Relaxed surfaces of BeNi5Ge3 (P63/mcm)

Miller indices refer to the conventional cell with roughly a = 6.8 Å, c = 4.9 Å. A slab's termination, or an adsorbate's site, needn't be the most stable one. Unless it was free, the lattice is the bulk crystal's, which may come from another functional.

A (10-10) slab (4 Be, 12 Ge and 20 Ni atoms), relaxed in r2SCAN with the first 12 atoms held:
36
Lattice="4.9152 0 0 0 6.9209 0 0 0 24.4849" pbc="T T F"
Ni 1.229 0.967 10.92
Ni 3.686 5.954 10.92
Ni 0 3.46 11.244
Ni 2.458 3.46 11.244
Ge 3.686 1.302 11.501
Ge 1.229 5.619 11.501
Ge 1.229 2.158 12.984
Ge 3.686 4.763 12.984
Ni 0 0 13.241
Ni 2.458 0 13.241
Ni 3.686 2.494 13.565
Ni 1.229 4.427 13.565
Ge 3.686 1.458 6.927
Ge 1.229 5.463 6.927
Ni 1.229 0.878 7.225
Ni 3.686 6.043 7.225
Ni 0 3.46 7.465
Ni 2.458 3.46 7.465
Be 0 0 8.993
Be 2.458 0 8.993
Ge 1.229 2.438 9.153
Ge 3.686 4.483 9.153
Ni 3.686 1.979 9.356
Ni 1.229 4.942 9.356
Ni 1.229 1.482 15.129
Ni 3.686 5.439 15.129
Ge 3.686 1.023 15.332
Ge 1.229 5.898 15.332
Be 0 3.46 15.492
Be 2.458 3.46 15.492
Ni 0 0 17.02
Ni 2.458 0 17.02
Ni 3.686 2.582 17.26
Ni 1.229 4.339 17.26
Ge 1.229 2.002 17.558
Ge 3.686 4.918 17.558

A (0001) slab (6 Be, 18 Ge and 30 Ni atoms), relaxed in r2SCAN with the first 21 atoms held:
54
Lattice="6.9209 0 0 -3.4604 5.9936 0 0 0 28.7257" pbc="T T F"
Be 0 0 11.905
Ni 3.46 1.998 11.905
Ni 0 3.996 11.905
Ge 2.605 0 13.134
Ni 4.987 0 13.134
Ni 0.967 1.675 13.134
Ge -1.302 2.256 13.134
Ge 2.158 3.738 13.134
Ni -2.494 4.319 13.134
Be 0 0 14.363
Ni 3.46 1.998 14.363
Ni 0 3.996 14.363
Ni 1.934 0 15.592
Ge 4.316 0 15.592
Ni -0.967 1.675 15.592
Ge 1.302 2.256 15.592
Ge -2.158 3.738 15.592
Ni 2.494 4.319 15.592
Be 0 0 16.82
Ni 3.46 1.998 16.82
Ni 0 3.996 16.82
Ni 3.46 1.998 7.127
Ni 0 3.996 7.127
Ge 2.343 0 7.541
Ge -1.171 2.029 7.541
Ge 2.289 3.965 7.541
Ni 4.66 0 8.2
Ni 1.13 1.958 8.2
Ni -2.33 4.036 8.2
Be 0 0 8.302
Ni 3.46 1.998 9.521
Ni 0 3.996 9.521
Ni 1.53 0 9.911
Ni -0.765 1.325 9.911
Ni 2.696 4.669 9.911
Ge 4.244 0 10.631
Ge 1.338 2.318 10.631
Ge -2.122 3.676 10.631
Ni 4.95 0 18.036
Ni 0.985 1.707 18.036
Ni -2.475 4.287 18.036
Ge 2.607 0 18.059
Ge -1.304 2.258 18.059
Ge 2.157 3.736 18.059
Be 0 0 19.132
Ni 3.46 1.998 19.38
Ni 0 3.996 19.38
Ni 2.073 0 20.32
Ni -1.036 1.795 20.32
Ni 2.424 4.199 20.32
Ge 4.444 0 20.703
Ge 1.238 2.145 20.703
Ge -2.222 3.849 20.703
Be 0 0 21.255

A (11-22) slab (12 Be, 36 Ge and 60 Ni atoms), relaxed in r2SCAN with the first 36 atoms held:
108
Lattice="8.4887 0 0 0 11.9873 0 0 0 25.0111" pbc="T T F"
Ge 2.835 0 10.997
Ni 6.989 1.675 11.062
Ni 6.989 10.313 11.062
Ge 2.471 3.738 11.256
Ge 2.471 8.249 11.256
Ni 6.532 5.994 11.386
Be 0 0 11.504
Ni 4.244 1.998 11.504
Ni 0 3.996 11.504
Be 4.244 5.994 11.504
Ni 0 7.992 11.504
Ni 4.244 9.989 11.504
Ni 1.956 5.994 11.622
Ge 6.018 3.738 11.751
Ge 6.018 8.249 11.751
Ni 1.5 1.675 11.946
Ni 1.5 10.313 11.946
Ge 5.654 0 12.01
Ge 0.014 5.994 13.001
Ni 4.168 4.319 13.065
Ni 4.168 7.668 13.065
Ge 8.138 2.256 13.26
Ge 8.138 9.732 13.26
Ni 3.711 0 13.39
Be 1.423 0 13.507
Ni 5.667 1.998 13.507
Ni 1.423 3.996 13.507
Be 5.667 5.994 13.507
Ni 1.423 7.992 13.507
Ni 5.667 9.989 13.507
Ni 7.624 0 13.625
Ge 3.196 2.256 13.755
Ge 3.196 9.732 13.755
Ni 7.167 4.319 13.949
Ni 7.167 7.668 13.949
Ge 2.832 5.994 14.014
Ge 8.384 0 7.053
Ge 8.013 3.791 7.124
Ge 8.013 8.196 7.124
Ge 3.165 3.619 7.424
Be 1.454 5.994 7.393
Ge 3.165 8.368 7.424
Be 5.925 0 7.469
Ni 4.277 1.394 7.455
Ni 1.204 2.073 7.539
Ni 1.204 9.914 7.539
Ni 4.277 10.594 7.455
Ge 2.5 0 7.627
Ni 5.51 3.929 7.614
Ni 5.51 8.058 7.614
Ni 3.53 5.994 7.783
Ni 7.872 5.994 7.814
Ni 7.098 1.789 8.03
Ni 7.098 10.198 8.03
Ge 5.696 5.994 8.727
Ni 1.382 4.31 8.885
Ni 1.382 7.677 8.885
Ge 5.226 2.342 9.309
Ge 5.226 9.646 9.309
Ni 0.974 0 9.495
Be 7.242 0 9.468
Ni 7.073 4.067 9.52
Ni 7.073 7.92 9.52
Ni 2.728 2.036 9.55
Be 2.69 5.994 9.637
Ni 2.728 9.951 9.55
Ni 5.005 0 9.701
Ge 0.318 2.302 9.712
Ge 0.318 9.685 9.712
Ni 4.302 4.447 9.957
Ge 0.058 5.994 10.044
Ni 4.302 7.541 9.957
Ge 5.609 0 14.967
Ni 1.366 1.547 15.054
Ni 1.366 10.44 15.054
Ge 5.35 3.692 15.3
Ni 0.663 5.994 15.31
Ge 5.35 8.295 15.3
Be 2.977 0 15.374
Ni 7.083 1.927 15.492
Ni 2.94 3.958 15.461
Ni 4.694 5.994 15.516
Be 6.914 5.994 15.543
Ni 2.94 8.03 15.461
Ni 7.083 10.061 15.492
Ge 0.442 3.652 15.702
Ge 0.442 8.335 15.702
Ni 4.285 1.684 16.126
Ni 4.285 10.303 16.126
Ge 8.46 0 16.284
Ni 7.058 4.204 16.982
Ni 7.058 7.783 16.982
Ni 2.138 0 17.228
Ni 6.284 0 17.197
Ni 0.158 2.064 17.397
Ge 3.168 5.994 17.384
Ni 0.158 9.923 17.397
Ni 4.463 3.921 17.472
Be 8.231 5.994 17.542
Ni 4.463 8.067 17.472
Be 4.213 0 17.618
Ge 2.503 2.374 17.587
Ni 1.39 4.6 17.556
Ni 1.39 7.387 17.556
Ge 2.503 9.613 17.587
Ge 6.143 2.203 17.887
Ge 6.143 9.785 17.887
Ge 5.772 5.994 17.958

A (10-12) slab (10 Be, 30 Ge and 50 Ni atoms), relaxed in r2SCAN with the first 32 atoms held:
90
Lattice="6.9209 0 0 0 12.9559 0 0 0 25.3495" pbc="T T F"
Ni 3.46 2.781 10.78
Ni 0 9.259 10.78
Ni 4.427 5.395 11.036
Ni 5.954 11.873 11.036
Ge 2.158 4.857 11.257
Ge 1.302 11.335 11.257
Be 0 0.932 11.538
Be 3.46 7.41 11.538
Ge 5.619 3.486 11.819
Ge 4.763 9.964 11.819
Ni 0.967 2.948 12.039
Ni 2.494 9.426 12.039
Ni 0 5.562 12.296
Ni 3.46 12.04 12.296
Ge 2.605 1.399 12.675
Ni 4.987 1.399 12.675
Ge 0.856 7.877 12.675
Ni 5.394 7.877 12.675
Ni 3.46 3.713 13.054
Ni 0 10.191 13.054
Ni 2.494 6.327 13.31
Ni 0.967 12.805 13.31
Ge 4.763 5.79 13.53
Ge 5.619 12.267 13.53
Be 0 1.865 13.812
Be 3.46 8.343 13.812
Ge 1.302 4.418 14.093
Ge 2.158 10.896 14.093
Ni 5.954 3.88 14.313
Ni 4.427 10.358 14.313
Ni 3.46 0.016 14.57
Ni 0 6.494 14.57
Ge 5.703 1.434 7.345
Ge 4.651 7.972 7.375
Be 6.802 12.259 7.368
Ge 2.643 12.322 7.628
Ni 6.832 3.52 7.845
Ge 0.721 5.812 7.82
Ni 1.04 0.996 7.944
Ni 2.462 7.392 7.935
Ni 3.49 10.039 7.856
Ni 5.328 5.857 8.314
Ni 4.865 12.277 8.294
Ni 3.562 1.555 8.496
Ni 6.811 8.017 8.486
Ge 5.805 10.195 8.486
Ge 4.642 3.698 8.681
Ni 2.62 4.886 8.931
Ni 0.999 11.238 8.905
Be 6.739 0.1 9.42
Ge 1.516 2.747 9.362
Ge 1.998 9.113 9.383
Be 3.643 6.677 9.46
Ni 6.052 2.127 9.907
Ni 4.414 8.671 9.902
Ni 0.069 4.629 10.021
Ni 3.384 11.102 10.054
Ge 4.317 0.439 10.391
Ni 1.879 0.563 10.413
Ge 6.042 6.922 10.394
Ni 1.534 6.996 10.413
Ni 1.879 2.235 14.937
Ni 1.534 8.757 14.937
Ge 4.317 2.358 14.958
Ge 6.042 8.831 14.956
Ni 3.384 4.651 15.295
Ni 0.069 11.124 15.329
Ni 6.052 0.67 15.443
Ni 4.414 7.082 15.448
Be 6.739 2.697 15.93
Be 3.643 9.076 15.889
Ge 1.516 0.05 15.988
Ge 1.998 6.64 15.967
Ni 0.999 4.515 16.444
Ni 2.62 10.867 16.418
Ge 4.642 12.055 16.668
Ni 3.562 1.242 16.854
Ge 5.805 5.558 16.864
Ni 6.811 7.736 16.864
Ni 5.328 9.896 17.035
Ni 4.865 3.476 17.056
Ni 1.04 1.801 17.406
Ni 2.462 8.361 17.414
Ni 3.49 5.714 17.494
Ge 0.721 9.941 17.53
Ni 6.832 12.233 17.505
Ge 2.643 3.431 17.721
Ge 5.703 1.363 18.004
Be 6.802 3.494 17.981
Ge 4.651 7.781 17.974
